Relaxed crystal structures

Ni8GeSi7 (P-1), relaxed in r2SCAN:
{"group": "P-1", "cell": {"a": 7.595, "b": 7.601, "c": 8.454, "alpha": 114.23, "beta": 114.23, "gamma": 94.96}, "sites": [["Ni", "2i", 0.0291, 0.3311, 0.3689], ["Ni", "2i", 0.0925, 0.2785, 0.8823], ["Ni", "2i", 0.164, 0.9787, 0.6308], ["Ni", "2i", 0.2211, 0.9097, 0.1235], ["Ni", "2i", 0.2841, 0.593, 0.8788], ["Ni", "2i", 0.343, 0.5288, 0.375], ["Ni", "2i", 0.4124, 0.2215, 0.1267], ["Ni", "2i", 0.4712, 0.161, 0.625], ["Ge", "2i", 0.0529, 0.6401, 0.3746], ["Si", "2i", 0.1126, 0.1919, 0.1249], ["Si", "2i", 0.1389, 0.0536, 0.3737], ["Si", "2i", 0.1954, 0.611, 0.1238], ["Si", "2i", 0.3077, 0.8912, 0.8758], ["Si", "2i", 0.3594, 0.4432, 0.6238], ["Si", "2i", 0.3886, 0.3074, 0.8754], ["Si", "2i", 0.447, 0.8625, 0.6262]]}

NaNi5Ge3 (Cmcm), relaxed in r2SCAN:
{"group": "Cmcm", "cell": {"a": 3.707, "b": 12.139, "c": 11.502}, "sites": [["Na", "4c", 0, 0.1817, 0.25], ["Ni", "4a", 0, 0, 0], ["Ni", "8f", 0, 0.192, 0.56], ["Ni", "8f", 0, 0.4438, 0.1392], ["Ge", "4c", 0, 0.9004, 0.25], ["Ge", "8f", 0, 0.3793, 0.5524]]}

BaCu2Ge (Pmmn), relaxed in r2SCAN:
{"group": "Pmmn", "origin": 2, "cell": {"a": 4.26, "b": 6.664, "c": 6.137}, "sites": [["Ba", "2a", 0.25, 0.25, 0.1061], ["Cu", "4e", 0.25, 0.0599, 0.5732], ["Ge", "2b", 0.25, 0.75, 0.3329]]}

BaCu2Ge (P63/mmc), relaxed in r2SCAN:
{"group": "P6_3/mmc", "cell": {"a": 4.252, "c": 11.272}, "sites": [["Cu", "4f", "1/3", "2/3", 0.5301], ["Ba", "2c", "1/3", "2/3", 0.25], ["Ge", "2a", 0, 0, 0]]}
